Relaxed structures from a DFT study of Co on C's site in C (Fd-3m)

They can include metastable forms and reference structures, such as a clean host or a free molecule. Learned potentials proposed many of the starting structures, and made any amorphous part.

A periodic cell (C255Co, charge -1, net moment 2 μB), relaxed in DD-r2SCAN (17.3% exact exchange):
256
Lattice="-7.0913 7.0913 7.0913 7.0913 -7.0913 7.0913 7.0913 7.0913 -7.0913" pbc="T T T"
C 6.203 6.202 -6.201
C 7.088 5.32 -5.318
C 5.318 7.091 -5.317
C 6.204 4.431 -4.431
C 4.433 6.205 -4.43
C 3.548 3.546 -3.544
C 7.091 3.545 -3.546
C 5.319 5.319 -3.545
C 3.551 7.096 -3.545
C 2.664 2.662 -2.656
C 6.205 2.659 -2.66
C 4.434 4.433 -2.659
C 7.977 4.432 -2.661
C 2.669 6.215 -2.66
C 6.205 6.205 -2.659
C 4.434 7.98 -2.66
C 3.548 1.774 -1.772
C 7.091 1.772 -1.773
C 5.32 3.544 -1.774
C 8.866 3.542 -1.777
C 1.787 3.553 -1.765
C 3.551 5.322 -1.772
C 7.091 5.317 -1.774
C 1.775 7.096 -1.774
C 5.319 7.092 -1.773
C 3.545 8.866 -1.775
C 2.663 0.889 -0.883
C 6.204 0.888 -0.887
C 9.727 0.883 -0.863
C 0.92 2.658 -0.854
C 4.434 2.66 -0.886
C 7.977 2.657 -0.886
C 2.667 4.436 -0.882
C 6.205 4.428 -0.89
C 0.889 6.211 -0.884
C 4.433 6.205 -0.888
C 2.656 7.98 -0.891
C -0.002 0.001 0.002
C 3.546 0.004 -0.003
C 7.088 0 0.002
C 10.632 -0.009 0.011
C 1.791 1.777 0.018
C 5.319 1.773 0
C 8.852 1.769 0.012
C 0.008 3.55 0.011
C 3.551 3.546 0.004
C 7.091 3.544 -0.002
C 1.776 5.321 0.003
C 5.32 5.311 -0.007
C -0.001 7.094 0.002
C 3.546 7.093 -0.002
C 1.754 8.868 -0.019
C 2.656 -0.88 0.883
C 6.203 -0.883 0.884
C 9.747 -0.89 0.893
C 0.889 0.888 0.89
C 4.433 0.888 0.887
C 7.971 0.887 0.893
C 11.522 0.884 0.889
C -0.885 2.66 0.889
C 2.669 2.658 0.897
C 6.205 2.659 0.887
C 9.75 2.657 0.887
C 0.889 4.435 0.893
C 4.433 4.43 0.887
C 7.979 4.429 0.885
C -0.888 6.211 0.893
C 2.66 6.207 0.888
C 6.202 6.191 0.872
C 0.882 7.979 0.884
C 4.427 7.982 0.88
C -0.888 9.749 0.887
C 2.626 9.749 0.852
C 0.88 11.526 0.883
C 3.511 8.884 1.732
C 3.541 -1.762 1.764
C 7.09 -1.771 1.774
C 10.637 -1.776 1.777
C 1.77 0.003 1.773
C 5.318 0.001 1.773
C 8.862 0 1.776
C 0 1.773 1.774
C 3.551 1.774 1.778
C 7.088 1.772 1.776
C 10.637 1.772 1.773
C -1.773 3.545 1.773
C 1.775 3.544 1.777
C 5.319 3.545 1.774
C 8.865 3.544 1.772
C -0.001 5.32 1.776
C 3.546 5.316 1.775
C 7.093 5.314 1.771
C -1.773 7.094 1.776
C 1.771 7.092 1.774
C 5.322 7.078 1.759
C -0.002 8.864 1.773
C -1.774 10.631 1.778
C 1.761 10.641 1.764
C 6.204 -2.655 2.659
C 9.755 -2.656 2.662
C 2.636 -2.637 2.656
C 0.879 -0.88 2.66
C 4.431 -0.884 2.657
C 7.98 -0.883 2.661
C -0.888 0.888 2.66
C 2.66 0.887 2.661
C 6.203 0.887 2.661
C 9.751 0.888 2.66
C -2.659 2.659 2.659
C 0.885 2.658 2.661
C 4.434 2.658 2.662
C 7.977 2.659 2.659
C -0.888 4.431 2.66
C 2.656 4.427 2.662
C 6.204 4.43 2.659
C -2.659 6.205 2.659
C 0.882 6.202 2.661
C 4.427 6.198 2.664
C -0.888 7.979 2.661
C 2.655 7.978 2.659
C -2.659 9.748 2.662
C 0.883 9.751 2.657
C 1.761 -1.762 3.542
C 5.32 -1.772 3.543
C 8.882 -1.755 3.55
C -0.004 0.003 3.545
C 3.546 0 3.545
C 7.091 0.001 3.546
C -1.774 1.773 3.546
C 1.772 1.772 3.546
C 5.318 1.772 3.546
C 8.863 1.773 3.545
C -3.545 3.544 3.544
C -0.006 3.54 3.547
C 3.545 3.543 3.548
C 7.09 3.545 3.545
C -1.774 5.319 3.545
C 1.754 5.3 3.55
C 5.316 5.315 3.547
C -3.545 7.092 3.545
C -0.002 7.091 3.546
C -1.773 8.864 3.546
C 1.772 8.862 3.543
C 7.132 -3.511 3.566
C 3.511 7.05 3.566
C 4.438 -2.66 4.425
C 8.011 -2.627 4.431
C 2.658 -0.886 4.43
C 6.207 -0.884 4.433
C 0.885 0.886 4.432
C 4.432 0.886 4.432
C 7.977 0.888 4.431
C -0.889 2.657 4.431
C 2.658 2.657 4.433
C 6.202 2.658 4.43
C 9.749 2.66 4.43
C -2.66 4.433 4.43
C 0.875 4.421 4.431
C 4.429 4.427 4.435
C 7.977 4.43 4.43
C -4.431 6.205 4.43
C -0.888 6.205 4.431
C 2.626 6.171 4.431
C 6.2 6.198 4.437
C -2.659 7.98 4.43
C 0.883 7.975 4.433
C 2.659 9.744 4.425
C 6.368 -4.311 4.554
C 4.31 7.814 4.554
C 5.344 -3.525 5.34
C 3.549 -1.776 5.315
C 7.099 -1.762 5.323
C 1.774 -0.001 5.317
C 5.319 0 5.318
C -0.001 1.772 5.318
C 3.547 1.771 5.317
C 7.085 1.774 5.313
C -1.775 3.546 5.316
C 1.769 3.54 5.319
C 5.316 3.543 5.319
C 8.86 3.546 5.313
C -3.547 5.322 5.313
C -0.005 5.315 5.318
C 3.538 5.304 5.326
C 7.089 5.316 5.318
C -5.317 7.093 5.318
C -1.774 7.096 5.313
C 1.761 7.083 5.323
C 3.524 8.838 5.34
C 7.132 -5.299 5.353
C 5.298 7.05 5.353
C 6.204 -6.205 6.209
C 4.438 -4.439 6.204
C 2.662 -2.663 6.201
C 6.208 -2.637 6.228
C 0.888 -0.888 6.202
C 4.433 -0.886 6.205
C -0.887 0.886 6.203
C 2.663 0.886 6.201
C 6.203 0.887 6.204
C -2.662 2.662 6.2
C 0.886 2.657 6.203
C 4.431 2.657 6.206
C 7.967 2.658 6.194
C -4.436 4.436 6.197
C -0.89 4.435 6.2
C 2.655 4.424 6.209
C 6.202 4.427 6.208
C -2.659 6.215 6.194
C 0.88 6.201 6.208
C 4.433 6.171 6.238
C 5.32 -5.321 7.092
C 3.549 -3.55 7.089
C 1.775 -1.775 7.089
C 5.322 -1.761 7.103
C 0.002 -0.002 7.087
C 3.547 -0.001 7.09
C -1.775 1.774 7.088
C 1.78 1.771 7.084
C 5.317 1.772 7.092
C -0.003 3.545 7.089
C 3.544 3.54 7.095
C 7.086 3.544 7.088
C -3.554 3.553 7.077
C -5.322 5.321 7.088
C -1.777 5.336 7.073
C 1.769 5.315 7.094
C 5.314 5.3 7.109
C -2.659 4.465 7.944
C 4.433 -2.659 7.979
C 2.662 -0.888 7.976
C 0.9 0.889 7.964
C 4.432 0.886 7.978
C -0.891 2.664 7.971
C 2.66 2.657 7.978
C 0.884 4.43 7.98
C 4.432 4.421 7.988
C -1.793 3.58 8.823
C 3.547 -1.775 8.864
C 1.777 -0.002 8.862
C 0.013 1.769 8.851
C 3.546 1.772 8.865
C 1.775 3.545 8.866
C -2.781 2.78 9.587
C -0.81 0.809 9.674
C 2.663 -2.663 9.75
C 0.9 -0.901 9.753
C 2.66 0.886 9.751
C 0.893 2.664 9.755
C 1.779 -1.78 10.635
C 0.013 -0.014 10.633
C 1.776 1.774 10.639
C -3.567 3.567 10.611
Co -1.817 1.816 10.68
C 0.893 0.891 11.528
C 0.884 -0.885 13.295

A periodic cell (C255Co, charge +1), relaxed in r2SCAN:
256
Lattice="-7.1195 7.1195 7.1195 7.1195 -7.1195 7.1195 7.1195 7.1195 -7.1195" pbc="T T T"
C 6.227 6.228 -6.226
C 7.115 5.341 -5.339
C 5.338 7.119 -5.337
C 6.227 4.45 -4.449
C 4.449 6.229 -4.448
C 3.561 3.56 -3.559
C 7.116 3.56 -3.56
C 5.338 5.339 -3.559
C 3.561 7.122 -3.559
C 2.674 2.671 -2.668
C 4.45 4.45 -2.67
C 8.005 4.451 -2.671
C 2.674 6.235 -2.669
C 6.228 6.229 -2.671
C 4.449 8.01 -2.67
C 3.561 1.78 -1.779
C 7.116 1.779 -1.779
C 10.655 1.776 -1.756
C 1.789 3.565 -1.774
C 5.339 3.557 -1.782
C 8.895 3.56 -1.779
C 3.561 5.341 -1.78
C 7.118 5.338 -1.782
C 1.78 7.122 -1.78
C 5.339 7.119 -1.782
C 3.558 8.9 -1.782
C 2.672 0.892 -0.888
C 6.227 0.89 -0.889
C 9.766 0.883 -0.867
C 0.911 2.676 -0.867
C 4.45 2.67 -0.889
C 8.005 2.668 -0.888
C 6.229 4.444 -0.895
C 2.675 4.453 -0.886
C 0.892 6.236 -0.886
C 4.45 6.228 -0.893
C 2.668 8.011 -0.893
C -0.001 0 0.004
C 3.559 0.003 -0.001
C 7.115 0 0.002
C 10.673 -0.005 0.011
C 1.788 1.781 0.01
C 5.338 1.78 0
C 8.888 1.779 0.01
C 0.004 3.565 0.011
C 3.561 3.559 0.002
C 7.118 3.557 -0.001
C 1.781 5.342 0.003
C 5.339 5.33 -0.009
C -0.002 7.122 0.002
C 3.558 7.119 -0.003
C 1.769 8.9 -0.009
C 2.665 -0.884 0.887
C 6.227 -0.887 0.889
C 9.785 -0.894 0.897
C 0.89 0.892 0.893
C 4.449 0.891 0.89
C 8.003 0.889 0.896
C 11.566 0.888 0.895
C -0.889 2.671 0.895
C 2.674 2.671 0.896
C 6.228 2.668 0.89
C 9.787 2.668 0.893
C 4.45 4.447 0.889
C 8.012 4.443 0.887
C 0.892 4.453 0.897
C -0.89 6.235 0.896
C 2.67 6.231 0.892
C 6.235 6.207 0.868
C 0.886 8.011 0.889
C 4.45 8.01 0.88
C 2.646 9.796 0.868
C 0.883 11.573 0.887
C 3.554 -1.77 1.775
C 7.119 -1.777 1.78
C 10.678 -1.782 1.783
C 1.777 0.003 1.781
C 5.338 0.002 1.78
C 8.897 0 1.783
C -0.001 1.78 1.783
C 3.561 1.78 1.783
C 7.116 1.779 1.783
C 10.678 1.779 1.783
C -1.78 3.56 1.783
C 1.78 3.559 1.783
C 5.339 3.557 1.78
C 8.9 3.557 1.781
C -0.002 5.341 1.783
C 3.558 5.336 1.78
C 7.123 5.329 1.775
C -1.781 7.122 1.783
C 1.775 7.119 1.78
C 5.342 7.096 1.757
C -0.003 8.9 1.78
C 3.535 8.903 1.757
C -1.781 10.677 1.783
C 1.769 10.684 1.775
C 6.227 -2.659 2.671
C 9.791 -2.669 2.672
C 2.646 -2.647 2.664
C 0.883 -0.884 2.669
C 4.447 -0.885 2.669
C 8.009 -0.887 2.672
C -0.892 0.891 2.671
C 2.669 0.891 2.67
C 6.227 0.891 2.671
C 9.788 0.89 2.672
C -2.67 2.669 2.671
C 0.889 2.67 2.672
C 4.449 2.669 2.671
C 8.008 2.668 2.67
C -0.891 4.45 2.672
C 2.668 4.447 2.672
C 6.23 4.445 2.669
C -2.669 6.229 2.67
C 0.886 6.228 2.672
C 4.45 6.219 2.671
C -0.892 8.01 2.671
C 2.658 8.01 2.671
C -2.67 9.788 2.671
C 0.884 9.791 2.669
C 3.535 -3.536 3.557
C 7.142 -3.536 3.564
C 1.769 -1.77 3.559
C 5.338 -1.774 3.56
C 8.908 -1.77 3.561
C -0.003 0.002 3.56
C 3.558 0.002 3.56
C 7.119 0.002 3.561
C -1.781 1.78 3.56
C 1.779 1.78 3.56
C 5.338 1.78 3.56
C 8.898 1.78 3.56
C -3.559 3.557 3.56
C -0.003 3.557 3.561
C 3.558 3.557 3.561
C 7.119 3.557 3.56
C -1.781 5.34 3.56
C 1.769 5.33 3.561
C 5.338 5.333 3.56
C -3.559 7.119 3.56
C -0.003 7.119 3.561
C 3.535 7.096 3.564
C -1.781 8.899 3.56
C 1.773 8.899 3.56
C 4.45 -2.659 4.449
C 2.668 -0.887 4.448
C 0.889 0.89 4.449
C 4.449 0.891 4.449
C 8.008 0.891 4.45
C -0.892 2.669 4.449
C 2.669 2.668 4.45
C 6.227 2.669 4.449
C 9.788 2.67 4.449
C -2.671 4.45 4.449
C 8.009 4.447 4.448
C -4.448 6.228 4.448
C -0.893 6.229 4.45
C 6.227 6.219 4.449
C -2.67 8.01 4.449
C -0.892 9.788 4.449
C 2.658 9.788 4.449
C 8.031 -2.647 4.457
C 6.23 -0.885 4.452
C 0.883 4.444 4.451
C 4.447 4.445 4.452
C 2.646 6.207 4.457
C 0.884 8.008 4.452
C 6.341 -4.337 4.563
C 4.336 7.896 4.563
C 3.558 -1.777 5.34
C 7.123 -1.77 5.345
C 1.78 0 5.337
C 5.339 0.002 5.34
C -0.001 1.779 5.338
C 3.561 1.779 5.338
C 7.116 1.78 5.338
C -1.782 3.56 5.338
C 1.777 3.557 5.34
C 5.338 3.557 5.34
C 8.897 3.559 5.337
C -3.56 5.341 5.337
C -0.004 5.338 5.34
C 3.554 5.329 5.345
C 7.119 5.336 5.34
C -5.337 7.119 5.34
C -1.781 7.122 5.338
C 1.769 7.114 5.345
C 7.142 -5.336 5.364
C 5.342 -3.536 5.364
C 5.335 7.096 5.364
C 6.227 -6.229 6.241
C 4.45 -4.451 6.241
C 2.67 -2.671 6.229
C 0.892 -0.894 6.224
C 4.45 -0.887 6.231
C -0.889 0.888 6.225
C 2.674 0.889 6.224
C 6.228 0.891 6.23
C -2.673 2.671 6.225
C 0.89 2.668 6.227
C 4.449 2.668 6.23
C 8.003 2.67 6.224
C 2.665 4.443 6.233
C 6.227 4.447 6.231
C -4.454 4.453 6.224
C -0.893 4.451 6.227
C -2.672 6.235 6.224
C 0.883 6.226 6.233
C 6.235 -2.647 6.252
C 4.442 6.207 6.252
C 5.338 -5.34 7.126
C 3.558 -3.56 7.123
C 1.781 -1.782 7.118
C 5.339 -1.77 7.13
C 0.004 -0.005 7.11
C 3.561 0 7.118
C -1.781 1.78 7.114
C 1.788 1.779 7.11
C 5.338 1.78 7.12
C -3.566 3.565 7.11
C -0.001 3.56 7.116
C 3.559 3.557 7.122
C 7.115 3.559 7.118
C -5.343 5.342 7.118
C -1.782 5.349 7.11
C 1.777 5.337 7.122
C 5.338 5.33 7.13
C 4.45 -2.669 8.013
C 2.675 -0.893 8.006
C 0.911 0.883 7.987
C 4.45 0.89 8.01
C -0.892 2.669 7.999
C 2.672 2.668 8.009
C 6.227 2.67 8.01
C 0.887 4.448 8.011
C 4.448 4.444 8.015
C -2.678 4.472 7.987
C 3.561 -1.782 8.9
C 1.789 -0.005 8.895
C 0.022 1.776 8.876
C 3.561 1.779 8.899
C -1.785 3.583 8.876
C 1.782 3.56 8.9
C -0.778 0.777 9.677
C -2.784 2.783 9.677
C 2.674 -2.675 9.789
C 0.911 -0.912 9.783
C 2.674 0.888 9.788
C 0.899 2.669 9.791
C 1.788 -1.79 10.679
C 0.022 -0.024 10.676
Co -1.781 1.78 10.68
C 1.785 1.78 10.68
C 0.899 0.891 11.569
C 0.887 -0.889 13.348

A periodic cell (C255Co, net moment 1 μB), relaxed in r2SCAN:
256
Lattice="-7.1195 7.1195 7.1195 7.1195 -7.1195 7.1195 7.1195 7.1195 -7.1195" pbc="T T T"
C 7.119 7.118 -7.113
C 6.228 6.225 -6.222
C 7.117 5.34 -5.337
C 5.338 7.117 -5.335
C 6.229 4.448 -4.447
C 4.449 6.228 -4.446
C 3.56 3.559 -3.558
C 7.12 3.559 -3.559
C 5.339 5.338 -3.558
C 3.561 7.121 -3.558
C 2.67 2.671 -2.669
C 4.45 4.449 -2.669
C 8.01 4.45 -2.672
C 2.674 6.234 -2.669
C 6.229 6.229 -2.67
C 4.45 8.01 -2.67
C 3.56 1.782 -1.781
C 7.12 1.78 -1.78
C 1.784 3.563 -1.776
C 5.34 3.558 -1.782
C 8.904 3.557 -1.782
C 3.561 5.341 -1.78
C 7.12 5.337 -1.782
C 1.781 7.122 -1.78
C 5.34 7.119 -1.781
C 3.559 8.9 -1.783
C 10.662 1.761 -1.746
C 2.67 0.893 -0.89
C 6.229 0.892 -0.892
C 9.767 0.883 -0.862
C 13.347 0.883 -0.876
C 0.905 2.671 -0.872
C 4.45 2.67 -0.891
C 8.01 2.668 -0.889
C 11.57 2.665 -0.879
C 6.23 4.445 -0.894
C 2.673 4.452 -0.888
C 0.892 6.234 -0.887
C 4.451 6.229 -0.892
C 2.668 8.011 -0.893
C 3.559 0.006 -0.005
C 7.117 0.002 0.001
C 10.674 -0.011 0.017
C 1.787 1.782 0.008
C 5.339 1.781 -0.001
C 8.889 1.777 0.013
C 12.46 1.777 0.007
C 0.003 3.563 0.008
C 3.561 3.56 0.001
C 7.12 3.558 -0.002
C 1.782 5.342 0.002
C 5.341 5.332 -0.008
C 0.001 7.122 0.002
C 3.561 7.121 -0.003
C 1.769 8.902 -0.013
C 2.666 -0.881 0.885
C 6.228 -0.883 0.885
C 9.785 -0.895 0.899
C 0.89 0.891 0.894
C 4.449 0.893 0.888
C 8.003 0.89 0.897
C 11.567 0.886 0.897
C -0.889 2.67 0.894
C 2.674 2.67 0.894
C 6.229 2.669 0.89
C 9.788 2.668 0.894
C 4.451 4.447 0.889
C 8.011 4.445 0.888
C 0.892 4.452 0.894
C -0.89 6.234 0.895
C 2.673 6.231 0.892
C 6.231 6.213 0.873
C 0.89 8.011 0.89
C 4.451 8.014 0.88
C -0.89 9.787 0.892
C 2.647 9.796 0.863
C 0.884 11.572 0.887
C 3.543 8.918 1.746
C 3.555 -1.763 1.769
C 7.119 -1.774 1.778
C 10.678 -1.785 1.786
C 1.777 0.004 1.78
C 5.338 0.004 1.778
C 8.897 0 1.785
C -0.001 1.78 1.782
C 3.561 1.781 1.781
C 7.116 1.78 1.783
C 10.679 1.779 1.783
C -1.78 3.56 1.782
C 1.781 3.559 1.782
C 5.34 3.558 1.78
C 8.9 3.558 1.781
C 0.001 5.342 1.782
C 3.561 5.337 1.782
C 7.122 5.332 1.777
C -1.779 7.122 1.782
C 1.784 7.122 1.782
C 5.345 7.102 1.763
C 0.001 8.899 1.781
C -1.781 10.672 1.787
C 1.771 10.686 1.774
C 6.227 -2.656 2.663
C 9.79 -2.67 2.673
C 2.647 -2.643 2.664
C 0.883 -0.883 2.67
C 4.448 -0.883 2.666
C 8.01 -0.886 2.671
C -0.892 0.891 2.672
C 2.669 0.892 2.67
C 6.228 0.892 2.671
C 9.789 0.89 2.672
C -2.67 2.669 2.671
C 0.889 2.669 2.671
C 4.45 2.669 2.671
C 8.009 2.669 2.671
C 2.668 4.446 2.672
C 6.23 4.445 2.67
C -0.89 4.45 2.671
C -2.67 6.23 2.67
C 0.89 6.229 2.672
C 4.451 6.219 2.674
C 8.024 6.212 2.669
C -0.889 8.01 2.671
C 2.674 8.015 2.675
C -2.67 9.786 2.673
C 0.89 9.791 2.669
C 3.543 -3.526 3.541
C 7.134 -3.541 3.563
C 1.769 -1.767 3.557
C 5.34 -1.773 3.557
C 8.906 -1.772 3.562
C -0.003 0.003 3.56
C 3.559 0.003 3.559
C 7.119 0.002 3.56
C -1.781 1.78 3.56
C 1.779 1.78 3.56
C 5.339 1.78 3.56
C 8.899 1.78 3.56
C -3.558 3.558 3.559
C -0.003 3.557 3.56
C 3.559 3.557 3.561
C 7.119 3.558 3.56
C -1.78 5.341 3.559
C 1.769 5.327 3.563
C 5.34 5.333 3.563
C 8.906 5.331 3.558
C 0.001 7.12 3.56
C 3.543 7.086 3.579
C 7.134 7.101 3.557
C -1.78 8.899 3.56
C 1.783 8.899 3.56
Co 5.239 8.899 3.56
C 4.451 -2.66 4.446
C 2.668 -0.886 4.448
C 0.889 0.89 4.449
C 4.45 0.891 4.449
C 8.009 0.891 4.449
C -0.892 2.669 4.448
C 2.669 2.668 4.45
C 6.228 2.668 4.449
C 9.789 2.67 4.448
C 0.883 4.443 4.449
C 8.01 4.446 4.449
C -2.67 4.451 4.447
C -0.89 6.232 4.448
C -2.67 8.012 4.447
C -0.889 9.788 4.449
C 2.674 9.784 4.444
C 6.319 -4.366 4.534
C 8.024 -2.652 4.451
C 6.23 -0.886 4.45
C 4.448 4.443 4.453
C 2.647 6.202 4.456
C 6.227 6.216 4.457
C 0.89 8.008 4.451
C 4.353 7.848 4.612
C 3.561 -1.777 5.338
C 7.122 -1.772 5.343
C 1.781 0.001 5.338
C 5.34 0.002 5.34
C -0.001 1.779 5.338
C 3.561 1.779 5.338
C 7.116 1.78 5.337
C -1.781 3.562 5.336
C 1.777 3.555 5.34
C 5.338 3.555 5.342
C 8.897 3.56 5.335
C -3.561 5.345 5.333
C -0.003 5.339 5.337
C 7.119 5.334 5.342
C -5.34 7.12 5.339
C -1.781 7.126 5.333
C 1.771 7.113 5.346
C 7.134 -5.336 5.359
C 5.345 -3.542 5.357
C 3.555 5.323 5.351
C 5.329 7.067 5.392
C 2.673 -2.672 6.228
C 6.231 -2.653 6.247
C 0.892 -0.892 6.226
C 4.451 -0.887 6.231
C -0.889 0.89 6.226
C 2.674 0.89 6.225
C 6.229 0.891 6.23
C -2.672 2.673 6.223
C 0.89 2.669 6.226
C 4.449 2.667 6.231
C 8.003 2.669 6.223
C 2.666 4.441 6.235
C 6.228 4.442 6.235
C -4.454 4.455 6.221
C -0.892 4.455 6.223
C -2.67 6.243 6.217
C 0.884 6.227 6.233
C 8.007 6.23 6.229
C 4.449 6.188 6.271
C 3.561 -3.561 7.123
C 1.782 -1.782 7.118
C 5.341 -1.772 7.128
C 0.003 -0.003 7.112
C 3.561 0 7.119
C -1.779 1.783 7.113
C 1.787 1.778 7.111
C 5.339 1.778 7.121
C -3.564 3.571 7.103
C -0.001 3.562 7.114
C 3.559 3.553 7.125
C 7.117 3.557 7.119
C -5.342 5.343 7.117
C 1.777 5.336 7.123
C 5.337 5.317 7.142
C -1.783 5.362 7.097
C 4.451 -2.669 8.012
C 2.673 -0.892 8.008
C 0.905 0.889 7.992
C 4.45 0.89 8.01
C -0.892 2.677 7.996
C 2.67 2.667 8.01
C 0.888 4.449 8.01
C 4.449 4.436 8.023
C -2.67 4.491 7.968
C -1.791 3.612 8.847
C 3.561 -1.781 8.9
C 1.784 -0.003 8.896
C 0.014 1.777 8.881
C 3.56 1.778 8.901
C 1.779 3.559 8.901
C -2.767 2.832 9.628
C -0.8 0.806 9.705
C 2.674 -2.674 9.789
C 2.67 0.889 9.789
C 0.892 2.67 9.79
C 3.56 0.001 10.678
C 1.78 1.78 10.679
C 2.67 -0.89 11.566
C 0.892 0.89 11.569
